Relaxed structures from a DFT study of an N vacancy near the interface of SiO2 on GaN(1-100)

They can include metastable forms and reference structures, such as a clean host or a free molecule. Learned potentials proposed many of the starting structures, and made any amorphous part.

A periodic cell (Ga80H4N79O70Si35, net moment 1 μB), relaxed in r2SCAN:
268
Lattice="12.7344 0 0 0 10.3688 0 -0.7418 0.9081 25.2844" pbc="T T T"
N 10.895 4.678 0.384
Ga 1.433 2.651 0.522
Ga 10.903 2.715 0.574
N 1.408 4.655 0.603
N 4.586 4.834 0.641
Ga 10.934 7.909 0.646
Ga 1.391 7.961 0.602
N 10.844 9.868 0.643
O 1.481 10.068 0.629
N 7.717 4.604 0.68
Ga 7.742 8.005 0.674
Ga 4.623 2.893 0.832
Ga 4.557 8.031 0.778
N 4.629 9.999 0.81
Ga 7.74 2.696 0.938
N 7.695 9.978 0.877
Ga 12.494 5.361 1.443
N 12.531 2.16 1.535
Ga 9.345 5.347 1.538
Ga 12.417 0.241 1.573
Ga 2.958 5.434 1.58
N 9.342 7.298 1.607
N 12.563 7.346 1.569
N 2.916 7.408 1.649
Ga 9.329 0.197 1.726
N 9.414 2.138 1.709
N 2.992 2.212 1.665
Ga 6.185 5.421 1.66
N 6.163 7.364 1.667
Ga 6.168 0.25 1.841
Ga 3.083 0.296 1.758
N 6.13 2.188 1.837
N 12.513 4.763 3.324
Ga 12.528 2.808 3.397
N 2.972 4.793 3.417
N 9.351 4.755 3.404
Ga 12.537 7.969 3.424
N 12.531 9.937 3.38
Ga 2.962 2.844 3.499
Ga 9.38 2.805 3.515
N 6.16 4.785 3.488
Ga 9.352 7.95 3.459
Ga 2.944 7.992 3.502
Ga 6.162 7.981 3.519
N 9.351 9.909 3.518
N 2.967 9.951 3.504
Ga 6.16 2.837 3.616
N 6.151 9.93 3.605
Ga 1.353 5.405 4.337
Ga 10.95 5.395 4.335
Ga 1.354 0.232 4.383
Ga 10.955 0.204 4.395
N 1.361 2.183 4.367
N 4.537 2.184 4.445
N 7.786 2.167 4.442
N 10.976 2.159 4.391
Ga 4.552 5.423 4.397
Ga 7.776 5.404 4.391
N 7.766 7.348 4.41
N 10.959 7.345 4.375
N 1.36 7.356 4.406
N 4.543 7.368 4.412
Ga 4.552 0.231 4.474
Ga 7.773 0.21 4.46
Ga 1.363 2.817 6.216
Ga 10.947 2.811 6.228
N 1.365 4.771 6.184
N 4.559 4.777 6.23
N 7.765 4.767 6.227
N 10.941 4.766 6.187
Ga 10.957 7.986 6.23
N 10.951 9.94 6.223
N 1.369 9.952 6.211
Ga 4.553 2.825 6.271
Ga 7.773 2.814 6.271
Ga 1.372 7.997 6.252
Ga 4.548 7.997 6.265
Ga 7.76 7.99 6.256
N 4.548 9.947 6.276
N 7.76 9.942 6.275
N 2.951 2.177 7.14
Ga 2.951 5.415 7.135
Ga 6.166 5.41 7.147
Ga 9.361 5.402 7.149
Ga 12.519 5.407 7.143
N 6.164 2.178 7.157
N 9.364 2.174 7.176
N 12.522 2.172 7.15
N -0.198 7.359 7.198
N 2.954 7.367 7.197
N 6.15 7.36 7.161
N 9.368 7.353 7.15
Ga -0.206 10.587 7.159
Ga 2.948 10.592 7.165
Ga 6.154 10.591 7.166
Ga 9.364 10.587 7.161
Ga -0.224 2.82 8.979
Ga 2.959 2.822 8.964
Ga 6.166 2.826 8.988
Ga 9.347 2.819 9.017
N -0.221 4.776 8.987
N 2.953 4.779 8.967
N 6.17 4.778 8.987
N 9.355 4.768 8.992
Ga 6.143 8.001 9.003
Ga 9.372 8 8.984
N -0.205 9.948 8.99
N 2.955 9.954 8.991
N 6.145 9.95 8.985
N 9.353 9.954 8.99
Ga -0.18 8 9.054
Ga 2.955 8.009 9.056
N 1.369 2.163 9.859
N 4.564 2.171 9.859
N 7.743 2.197 9.946
N 10.935 2.185 9.941
Ga 1.369 5.442 9.905
Ga 4.557 5.428 9.87
Ga 7.769 5.392 9.928
Ga 10.931 5.398 9.947
N 7.765 7.345 9.857
N 10.953 7.352 9.948
Ga 1.378 10.567 9.936
Ga 4.549 10.581 9.906
Ga 7.739 10.61 9.874
Ga 10.945 10.595 9.909
N 4.55 7.378 9.978
N 1.4 7.386 10.078
Ga 1.376 2.86 11.634
Ga 7.772 8.023 11.642
Ga 4.548 2.837 11.655
N 1.36 4.823 11.718
N 4.559 4.795 11.675
N 10.946 9.942 11.725
N 4.53 9.951 11.728
N 7.721 9.968 11.675
Ga 7.714 2.824 11.805
Ga 10.941 2.838 11.777
N 7.785 4.766 11.79
N 10.906 4.785 11.802
Ga 4.573 8.016 11.841
Ga 10.956 7.994 11.768
N 1.383 9.924 11.761
Ga 1.411 8.004 12.011
N 2.949 2.219 12.521
N -0.163 2.139 12.617
N 9.336 2.138 12.643
Ga 6.146 5.372 12.643
N 6.248 7.327 12.612
Ga 9.324 10.573 12.594
N 6.087 2.134 12.71
Ga -0.215 5.361 12.749
Ga 2.983 5.41 12.652
N 9.319 7.41 12.65
Ga -0.205 10.538 12.692
Ga 6.133 10.539 12.663
Ga 2.959 10.606 12.719
Ga 9.339 5.428 12.802
N -0.244 7.315 12.908
N 3.102 7.369 13.111
H 9.359 2.419 13.626
Si 0.041 2.758 14.245
Si 2.898 2.859 14.162
O 2.89 4.446 14.157
O 5.989 4.41 14.18
O 6.093 9.535 14.192
O 9.167 9.765 14.194
H 2.884 10.275 14.196
Si 5.757 2.836 14.309
O -0.19 4.339 14.259
Si 6.372 7.962 14.257
Si 9.218 8.169 14.256
O -0.237 9.613 14.273
Si 12.146 8.07 14.508
O 9.442 5.003 14.579
O 1.511 2.301 14.792
O 4.279 2.349 14.82
Si 3.629 7.491 14.883
O 7.829 7.592 14.895
O 10.605 7.736 14.944
O 5.206 7.085 14.959
O 11.66 1.923 15.064
O 6.693 2.154 15.402
O 3.673 8.918 15.706
O 2.834 6.457 15.833
O 0.173 7.39 15.754
Si 9.356 4.705 16.154
O 7.906 4.127 16.546
Si 11.361 2.288 16.602
O 10.402 3.558 16.608
Si 7.222 2.711 16.816
O 8.147 1.466 17.205
O 9.601 5.9 17.215
O 0.018 2.665 17.32
Si 3.903 9.15 17.31
O 10.717 1.028 17.377
Si 0.101 7.591 17.369
Si 2.777 6.409 17.458
O 0.423 9.16 17.597
O 2.813 10.284 17.721
O 1.238 6.58 17.935
O 6.172 2.996 18.001
O 3.639 7.684 17.982
O 5.306 9.621 18
O 3.394 5.061 18.099
Si 9.328 1.119 18.2
O 11.47 7.321 18.167
Si 1.45 9.956 18.537
Si 10.099 6.58 18.582
Si 0.427 2.462 18.866
O 9.046 10.094 18.889
O 0.801 0.919 19.147
O 8.915 7.56 19.083
O 1.662 3.403 19.153
O 9.419 2.34 19.264
Si 3.072 4.087 19.358
Si 5.751 2.629 19.51
O 4.172 2.934 19.567
Si 5.65 9.909 19.583
O 1.86 8.942 19.713
O 6.078 1.082 19.79
O 11.964 2.921 19.834
O 10.418 5.654 19.9
Si 8.554 8.92 19.853
O 6.941 9.03 20.073
Si 10.541 2.461 20.424
O 4.317 9.688 20.498
O 6.51 3.47 20.678
O 2.967 4.921 20.731
Si 2.936 8.928 20.904
O 10.721 0.985 21.014
O 8.143 5.473 21.141
O 5.422 5.802 21.195
O 3.371 7.436 21.242
O 9.457 9.038 21.22
Si 9.735 5.162 21.291
O 10.019 3.574 21.46
Si 6.697 4.84 21.508
Si 3.845 5.958 21.568
O -0.599 9.209 21.735
Si 10.681 9.948 21.791
O 2.078 9.55 22.123
O 10.356 5.809 22.674
Si 0.599 9.589 22.784
O 6.718 4.694 23.13
O 3.489 5.699 23.144
O 0.238 11.161 23.221
O 10.519 10.364 23.337
O 8.212 11.055 23.804
O 2.562 1.068 23.932
O 8.275 6.622 23.94
O 5.409 11.103 23.87
Si 9.882 6.466 24.087
O 5.626 6.812 24.111
O 0.583 8.674 24.108
Si 6.906 5.855 24.236
Si 9.748 1.017 24.281
O 10.15 2.571 24.341
Si 1.063 1.543 24.37
Si 4.04 6.59 24.37
O 10.484 7.908 24.366
H 7.03 8.736 24.447
Si 6.86 1.182 24.526
Si 4.038 1.354 24.517
O 3.453 8.069 24.495
O 6.968 2.753 24.647
O 4.122 2.947 24.552
H 0.701 5.937 24.934

A periodic cell (Ga80H4N79O70Si35, charge +1), relaxed in r2SCAN:
268
Lattice="12.7344 0 0 0 10.3688 0 -0.7418 0.9081 25.2844" pbc="T T T"
N 10.902 4.683 0.4
Ga 1.434 2.654 0.529
Ga 10.906 2.719 0.577
N 1.411 4.66 0.61
N 4.587 4.834 0.649
Ga 10.939 7.913 0.644
Ga 1.398 7.958 0.599
N 7.72 4.605 0.688
Ga 7.746 8.008 0.674
N 10.855 9.872 0.652
O 1.467 10.071 0.653
Ga 4.626 2.893 0.832
Ga 4.563 8.029 0.777
N 4.63 9.996 0.819
Ga 7.741 2.698 0.938
N 7.7 9.98 0.883
Ga 12.498 5.367 1.443
N 12.534 2.165 1.543
Ga 9.345 5.35 1.537
Ga 12.416 0.251 1.578
Ga 2.964 5.438 1.581
N 9.349 7.301 1.61
N 12.57 7.352 1.573
Ga 9.333 0.202 1.725
N 9.417 2.142 1.711
N 2.994 2.212 1.669
Ga 6.189 5.422 1.658
N 2.917 7.412 1.653
N 6.167 7.365 1.67
Ga 3.088 0.299 1.759
Ga 6.171 0.252 1.843
N 6.132 2.189 1.839
N 12.516 4.771 3.325
Ga 12.53 2.815 3.4
N 2.974 4.798 3.419
N 9.356 4.76 3.405
Ga 12.541 7.974 3.426
N 12.536 9.943 3.38
Ga 2.966 2.848 3.501
Ga 9.383 2.81 3.515
N 6.163 4.788 3.489
Ga 2.947 7.997 3.504
Ga 6.166 7.985 3.519
Ga 9.355 7.955 3.459
N 9.355 9.914 3.518
N 2.968 9.956 3.504
Ga 6.163 2.84 3.616
N 6.154 9.934 3.607
Ga 1.357 5.411 4.338
Ga 10.952 5.401 4.337
Ga 1.358 0.239 4.385
Ga 10.957 0.21 4.395
N 1.364 2.189 4.368
N 4.539 2.189 4.446
N 7.789 2.172 4.441
N 10.979 2.165 4.391
Ga 4.556 5.427 4.397
Ga 7.779 5.408 4.391
N 1.363 7.362 4.406
N 4.545 7.372 4.411
N 7.77 7.353 4.409
N 10.964 7.352 4.374
Ga 4.555 0.236 4.474
Ga 7.777 0.215 4.46
Ga 1.367 2.822 6.219
Ga 10.95 2.816 6.23
N 1.368 4.776 6.18
N 4.562 4.782 6.227
N 7.769 4.771 6.224
N 10.945 4.771 6.184
Ga 10.961 7.991 6.231
N 10.956 9.946 6.219
N 1.372 9.958 6.208
Ga 4.556 2.829 6.273
Ga 7.776 2.818 6.272
Ga 1.375 8.002 6.253
Ga 4.551 8.001 6.266
Ga 7.764 7.995 6.257
N 7.764 9.946 6.272
N 4.549 9.952 6.272
N -0.21 2.177 7.148
N 2.954 2.181 7.137
Ga 2.955 5.419 7.135
Ga 6.17 5.413 7.148
Ga 9.364 5.406 7.15
Ga 12.522 5.412 7.145
N 9.372 7.358 7.146
N 6.168 2.182 7.153
N 9.367 2.178 7.172
N -0.195 7.364 7.194
N 2.957 7.371 7.192
N 6.153 7.363 7.157
Ga -0.203 10.591 7.162
Ga 2.951 10.597 7.167
Ga 6.157 10.594 7.166
Ga 9.368 10.591 7.161
Ga -0.221 2.823 8.981
Ga 2.962 2.825 8.966
Ga 6.17 2.828 8.989
Ga 9.35 2.821 9.019
N -0.217 4.779 8.981
N 2.956 4.782 8.961
N 6.173 4.78 8.981
N 9.36 4.771 8.986
Ga 6.146 8.003 9.004
Ga 9.376 8.002 8.985
N -0.202 9.951 8.985
N 2.957 9.957 8.986
N 6.148 9.952 8.979
N 9.358 9.957 8.984
Ga -0.176 8.003 9.057
Ga 2.958 8.012 9.057
N 1.372 2.165 9.856
N 4.568 2.174 9.855
N 7.746 2.198 9.94
N 10.938 2.187 9.937
Ga 1.373 5.443 9.906
Ga 4.561 5.429 9.87
Ga 7.773 5.394 9.929
Ga 10.934 5.4 9.949
N 7.769 7.346 9.851
N 10.956 7.354 9.944
Ga 1.381 10.57 9.938
Ga 4.553 10.583 9.906
Ga 7.742 10.611 9.873
Ga 10.949 10.597 9.91
N 4.553 7.379 9.971
N 1.403 7.388 10.072
Ga 1.38 2.861 11.637
Ga 7.776 8.022 11.64
Ga 4.552 2.837 11.656
N 1.364 4.824 11.713
N 4.562 4.794 11.67
N 10.95 9.942 11.721
N 4.533 9.95 11.722
N 7.725 9.967 11.668
Ga 7.717 2.824 11.806
Ga 10.945 2.838 11.78
N 7.789 4.765 11.784
N 10.911 4.785 11.798
Ga 4.577 8.017 11.841
Ga 10.96 7.994 11.77
N 1.387 9.925 11.757
Ga 1.414 8.006 12.016
N 2.953 2.217 12.516
N -0.16 2.14 12.614
N 9.339 2.137 12.638
Ga 6.15 5.371 12.643
N 6.251 7.325 12.603
N 9.323 7.408 12.644
Ga 9.328 10.572 12.593
N 6.092 2.133 12.705
Ga -0.211 5.362 12.749
Ga 2.987 5.409 12.652
Ga -0.202 10.54 12.692
Ga 6.137 10.538 12.661
Ga 2.963 10.606 12.719
Ga 9.343 5.427 12.805
N -0.24 7.316 12.903
N 3.101 7.37 13.099
H 9.362 2.416 13.621
Si 0.044 2.758 14.246
Si 2.903 2.858 14.161
O 2.896 4.444 14.153
O 5.995 4.406 14.173
O 6.094 9.531 14.184
O 9.165 9.762 14.189
H 2.888 10.266 14.194
Si 5.764 2.832 14.31
O -0.183 4.34 14.254
Si 6.373 7.958 14.253
Si 9.219 8.166 14.254
O -0.234 9.613 14.267
Si 12.149 8.071 14.509
O 9.45 5 14.576
O 1.516 2.298 14.786
O 4.284 2.344 14.813
O 5.204 7.079 14.943
Si 3.629 7.493 14.883
O 7.829 7.586 14.886
O 10.607 7.733 14.936
O 11.665 1.924 15.064
O 6.698 2.149 15.4
O 3.682 8.919 15.704
O 2.829 6.458 15.824
O 0.175 7.394 15.754
Si 9.363 4.702 16.155
O 7.916 4.114 16.539
Si 11.368 2.287 16.606
O 10.419 3.564 16.608
Si 7.225 2.704 16.819
O 8.141 1.454 17.213
O 9.596 5.901 17.215
O 0.027 2.651 17.326
Si 3.905 9.147 17.311
O 10.714 1.027 17.37
Si 0.101 7.59 17.371
Si 2.775 6.405 17.452
O 0.423 9.158 17.604
O 2.812 10.277 17.722
O 1.238 6.577 17.931
O 6.173 3.001 18
O 3.642 7.678 17.975
O 5.307 9.621 18.003
O 3.389 5.054 18.086
Si 9.33 1.116 18.202
O 11.468 7.319 18.164
Si 1.453 9.95 18.543
Si 10.097 6.58 18.582
Si 0.434 2.455 18.874
O 9.064 10.093 18.9
O 8.914 7.559 19.088
O 0.809 0.913 19.161
O 1.664 3.401 19.166
O 9.424 2.34 19.263
Si 3.072 4.093 19.355
Si 5.755 2.636 19.51
O 4.178 2.949 19.578
Si 5.654 9.915 19.584
O 1.867 8.933 19.718
O 6.079 1.089 19.792
O 11.967 2.912 19.841
O 10.42 5.656 19.903
Si 8.556 8.919 19.856
O 6.944 9.037 20.076
Si 10.54 2.462 20.426
O 4.321 9.695 20.502
O 6.519 3.478 20.679
O 2.967 4.947 20.719
Si 2.941 8.938 20.91
O 10.709 0.992 21.036
O 8.147 5.485 21.155
O 5.426 5.811 21.204
O 9.456 9.033 21.23
Si 9.738 5.164 21.291
O 3.377 7.454 21.287
O 10.018 3.577 21.463
Si 6.7 4.847 21.509
Si 3.848 5.967 21.569
O -0.599 9.217 21.74
Si 10.677 9.947 21.794
O 2.078 9.575 22.123
O 10.359 5.804 22.685
Si 0.6 9.603 22.78
O 6.721 4.702 23.136
O 3.499 5.688 23.149
O 0.228 11.172 23.233
O 10.521 10.352 23.35
O 8.219 11.059 23.816
O 5.41 11.098 23.882
O 2.553 1.062 23.96
O 8.282 6.632 23.964
Si 9.889 6.467 24.09
O 5.629 6.82 24.132
O 0.589 8.692 24.112
Si 6.91 5.861 24.239
Si 9.758 1.019 24.281
Si 1.056 1.547 24.378
O 10.162 2.572 24.352
Si 4.042 6.587 24.369
O 10.504 7.902 24.379
H 7.04 8.743 24.447
Si 6.862 1.183 24.529
Si 4.037 1.35 24.523
O 3.445 8.062 24.504
O 4.12 2.942 24.557
O 6.966 2.755 24.65
H 0.704 5.935 24.938

A periodic cell (Ga80H4N79O70Si35, charge -1), relaxed in r2SCAN:
268
Lattice="12.7344 0 0 0 10.3688 0 -0.7418 0.9081 25.2844" pbc="T T T"
Ga 1.419 2.641 0.214
N 10.879 4.701 0.43
Ga 10.927 2.722 0.624
N 4.566 4.823 0.63
N 7.704 4.604 0.704
N 1.384 4.773 0.665
Ga 10.926 7.928 0.677
Ga 1.357 8.026 0.705
Ga 7.727 8.011 0.694
N 10.856 9.881 0.68
N 4.557 10.011 0.682
Ga 4.562 2.86 0.799
Ga 4.517 8.056 0.76
Ga 7.728 2.688 0.947
N 7.695 9.979 0.9
O 1.36 9.906 0.998
Ga 12.497 5.384 1.481
Ga 2.964 0.302 1.642
Ga 12.461 0.258 1.603
N 2.968 2.21 1.645
N 12.503 2.165 1.583
Ga 6.149 5.42 1.646
Ga 9.331 5.353 1.554
Ga 2.934 5.452 1.579
N 9.323 7.304 1.638
N 12.51 7.35 1.633
Ga 9.335 0.212 1.739
N 9.393 2.152 1.744
N 2.927 7.413 1.683
N 6.134 7.371 1.668
Ga 6.095 0.251 1.772
N 6.106 2.187 1.82
Ga 2.938 2.833 3.446
Ga 12.517 2.807 3.388
N 2.959 4.796 3.433
N 9.334 4.768 3.431
N 12.491 4.772 3.371
Ga 9.365 2.813 3.531
N 6.14 4.792 3.491
Ga 2.935 8.029 3.498
Ga 6.135 7.994 3.506
Ga 9.334 7.964 3.473
Ga 12.508 7.998 3.454
N 9.332 9.921 3.542
N 2.968 9.981 3.488
N 12.484 9.954 3.461
Ga 6.131 2.837 3.592
N 6.119 9.944 3.568
Ga 1.345 5.417 4.333
Ga 1.35 0.239 4.367
Ga 4.522 0.25 4.442
Ga 7.737 0.222 4.433
Ga 10.933 0.226 4.418
N 1.351 2.193 4.384
N 10.949 2.179 4.433
Ga 4.528 5.429 4.391
Ga 7.751 5.415 4.387
Ga 10.936 5.405 4.352
N 1.35 7.371 4.422
N 4.529 7.377 4.43
N 7.738 7.361 4.422
N 10.931 7.354 4.413
N 4.522 2.201 4.455
N 7.756 2.18 4.452
Ga 1.354 2.828 6.207
Ga 10.93 2.826 6.243
N 1.354 4.786 6.2
N 4.548 4.792 6.243
N 7.748 4.781 6.238
N 10.924 4.782 6.217
Ga 1.361 8.013 6.249
Ga 10.938 8.003 6.244
N 1.361 9.968 6.224
Ga 4.538 2.838 6.261
Ga 7.751 2.826 6.268
Ga 4.535 8.013 6.261
Ga 7.74 8.006 6.253
N 4.536 9.964 6.271
N 7.737 9.958 6.271
N 10.928 9.955 6.259
Ga 2.94 5.428 7.136
Ga 6.151 5.424 7.15
Ga 12.509 5.422 7.148
N 2.94 2.192 7.153
N 6.147 2.194 7.172
N 9.339 2.19 7.195
N 12.511 2.187 7.165
Ga 9.342 5.417 7.155
N -0.21 7.374 7.214
N 2.943 7.381 7.211
N 6.134 7.374 7.176
N 9.345 7.369 7.168
Ga 2.939 10.606 7.159
Ga 6.134 10.606 7.159
Ga 9.338 10.603 7.162
Ga 12.519 10.601 7.159
Ga -0.232 2.833 8.982
Ga 2.95 2.835 8.966
Ga 6.154 2.839 8.993
Ga 9.331 2.832 9.024
N -0.229 4.791 9.001
N 2.945 4.793 8.979
N 6.16 4.793 9.001
N 9.342 4.783 9.007
Ga 6.132 8.015 9.007
Ga 9.357 8.015 8.99
N -0.214 9.963 9.001
N 2.948 9.969 8.998
N 6.134 9.965 8.991
N 9.337 9.97 9.002
Ga -0.19 8.015 9.058
Ga 2.947 8.023 9.058
N 1.361 2.177 9.869
N 4.555 2.185 9.874
N 10.923 2.199 9.949
Ga 4.548 5.439 9.879
Ga 7.758 5.405 9.94
Ga 1.362 5.454 9.912
N 7.753 7.358 9.871
Ga 1.371 10.581 9.939
Ga 4.54 10.593 9.911
Ga 7.724 10.624 9.88
Ga 10.935 10.608 9.91
N 7.729 2.211 9.963
Ga 10.92 5.412 9.953
N 4.54 7.39 9.99
N 10.942 7.366 9.959
N 1.392 7.399 10.089
Ga 1.371 2.871 11.641
Ga 4.544 2.847 11.668
N 1.355 4.835 11.728
N 4.554 4.805 11.689
Ga 7.767 8.035 11.651
N 4.524 9.96 11.736
N 7.713 9.98 11.684
N 10.94 9.954 11.732
Ga 7.706 2.835 11.819
Ga 10.933 2.849 11.781
N 7.781 4.778 11.809
N 10.9 4.797 11.812
Ga 4.568 8.025 11.85
Ga 10.951 8.005 11.777
N 1.379 9.934 11.768
Ga 1.404 8.014 12.018
N 2.943 2.227 12.529
N -0.171 2.149 12.62
N 6.245 7.336 12.62
Ga 9.318 10.584 12.599
N 6.082 2.142 12.731
N 9.33 2.149 12.652
Ga 2.977 5.416 12.664
Ga 6.14 5.379 12.66
N 9.316 7.423 12.661
Ga -0.211 10.548 12.697
Ga 6.126 10.547 12.672
Ga 2.953 10.614 12.727
Ga -0.221 5.371 12.757
Ga 9.338 5.441 12.82
N -0.248 7.325 12.92
N 3.098 7.373 13.121
H 9.36 2.422 13.637
Si 2.888 2.863 14.17
O 5.986 4.411 14.195
O 2.879 4.451 14.167
O 6.093 9.541 14.2
O 9.161 9.778 14.2
H 2.881 10.28 14.204
Si 0.028 2.762 14.25
Si 5.752 2.838 14.336
O -0.192 4.345 14.264
Si 6.371 7.968 14.265
Si 9.217 8.182 14.266
O -0.234 9.623 14.279
Si 12.149 8.081 14.525
O 9.479 5.05 14.603
O 1.5 2.299 14.789
O 4.267 2.355 14.832
Si 3.634 7.49 14.9
O 7.828 7.602 14.903
O 5.212 7.079 14.96
O 10.604 7.758 14.956
O 11.635 1.933 15.06
O 6.674 2.15 15.437
O 3.699 8.923 15.705
O 0.173 7.398 15.77
O 2.85 6.456 15.856
Si 9.373 4.728 16.177
O 7.915 4.135 16.509
Si 11.376 2.305 16.61
O 10.408 3.569 16.625
Si 7.279 2.703 16.825
O 8.257 1.481 17.149
O 0.057 2.708 17.257
O 9.605 5.898 17.269
Si 3.923 9.165 17.313
O 10.782 1.05 17.43
Si 0.117 7.601 17.392
Si 2.799 6.416 17.489
O 0.438 9.175 17.596
O 2.832 10.306 17.687
O 1.257 6.59 17.949
O 3.643 7.709 17.982
O 5.323 9.611 18.025
O 6.305 2.963 18.068
O 3.443 5.091 18.144
Si 9.367 1.102 18.22
O 11.494 7.307 18.194
Si 1.469 10.002 18.514
Si 10.132 6.56 18.644
Si 0.446 2.519 18.816
O 9.049 10.057 18.849
O 0.834 0.982 19.086
O 1.651 3.495 19.1
O 8.97 7.545 19.172
O 9.409 2.282 19.33
Si 3.124 4.019 19.332
O 4.153 2.784 19.358
Si 5.742 2.562 19.521
Si 5.663 9.847 19.627
O 11.946 2.96 19.735
O 1.859 9.027 19.713
O 6.07 1.025 19.841
O 10.452 5.617 19.945
Si 8.597 8.929 19.898
O 6.979 9 20.096
Si 10.601 2.421 20.429
O 4.343 9.556 20.537
O 6.379 3.437 20.731
O 3.183 4.67 20.792
O 3.329 7.224 20.888
Si 2.944 8.773 20.867
O 10.888 0.936 20.951
O 8.177 5.331 21.158
O 5.507 5.852 21.22
Si 9.78 5.099 21.341
O 9.487 9.116 21.257
O 10.113 3.518 21.497
Si 6.7 4.798 21.546
Si 3.906 5.889 21.523
O -0.586 9.073 21.806
Si 10.782 9.948 21.826
O 2.12 9.117 22.192
O 10.358 5.786 22.718
Si 1.583 1.976 22.847
Si 0.664 9.473 22.825
O 0.51 11.092 22.929
O 3.494 5.772 23.091
O 6.693 4.668 23.165
O 10.654 10.476 23.343
O 2.892 1.028 23.377
O 8.289 11.008 23.84
O 8.266 6.588 23.94
O 5.531 11.093 23.851
Si 9.873 6.466 24.125
O 5.622 6.805 24.129
O 0.532 8.692 24.218
Si 9.809 1.041 24.32
Si 6.894 5.841 24.259
Si 4.095 1.337 24.362
O 10.109 2.611 24.381
Si 4.029 6.594 24.369
O 10.424 7.935 24.38
Si 6.937 1.17 24.542
O 4.167 2.928 24.533
O 3.449 8.068 24.497
H 7.046 8.711 24.472
O 7.066 2.741 24.661
H 0.662 6.075 25.005
